Relaxed structures from a DFT study of C2 adsorbed on Cu(111)

They can include metastable forms and reference structures, such as a clean host or a free molecule. Learned potentials proposed many of the starting structures, and made any amorphous part.

A slab (C2Cu64), relaxed in rev-vdW-DF2 with the first 32 atoms held:
66
Lattice="10.2041 0 0 -5.102 8.837 0 0 0 20" pbc="T T F"
Cu 1.276 0.736 6
Cu 3.826 0.736 6
Cu 6.378 0.736 6
Cu 8.929 0.736 6
Cu 0 2.946 6
Cu 2.551 2.946 6
Cu 5.102 2.946 6
Cu 7.653 2.946 6
Cu -1.276 5.155 6
Cu 1.275 5.155 6
Cu 3.826 5.155 6
Cu 6.378 5.155 6
Cu -2.551 7.364 6
Cu 0 7.364 6
Cu 2.551 7.364 6
Cu 5.102 7.364 6
Cu 0 0 8.083
Cu 2.551 0 8.083
Cu 5.102 0 8.083
Cu 7.653 0 8.083
Cu -1.276 2.209 8.083
Cu 1.275 2.209 8.083
Cu 3.826 2.209 8.083
Cu 6.378 2.209 8.083
Cu -2.551 4.418 8.083
Cu 0 4.418 8.083
Cu 2.551 4.418 8.083
Cu 5.102 4.418 8.083
Cu -3.827 6.628 8.083
Cu -1.276 6.628 8.083
Cu 1.276 6.628 8.083
Cu 3.826 6.628 8.083
Cu -0.021 1.489 10.149
Cu 2.528 1.49 10.141
Cu 5.066 1.486 10.132
Cu 7.61 1.481 10.119
Cu -1.301 3.7 10.146
Cu 1.254 3.702 10.148
Cu 6.349 3.689 10.134
Cu -0.02 5.913 10.141
Cu 1.238 8.112 10.134
Cu 3.798 8.121 10.132
Cu 3.803 3.725 10.189
Cu -2.577 5.914 10.153
Cu 2.557 5.899 10.187
Cu 5.077 5.907 10.162
Cu -3.846 8.111 10.164
Cu -1.34 8.101 10.2
Cu 1.258 0.813 12.191
Cu 3.789 0.762 12.205
Cu 6.329 0.756 12.203
Cu 8.866 0.807 12.178
Cu 5.059 2.916 12.198
Cu 7.646 2.924 12.178
Cu -0.02 2.976 12.217
Cu 2.521 2.982 12.21
Cu 6.419 5.031 12.169
Cu -1.261 5.163 12.187
Cu 1.256 5.179 12.208
Cu -0.035 7.383 12.208
Cu 2.469 7.412 12.195
Cu 4.977 7.535 12.185
Cu 3.797 5.173 12.428
Cu -2.559 7.411 12.421
C 6.287 6.61 13.54
C 5.16 5.971 13.559
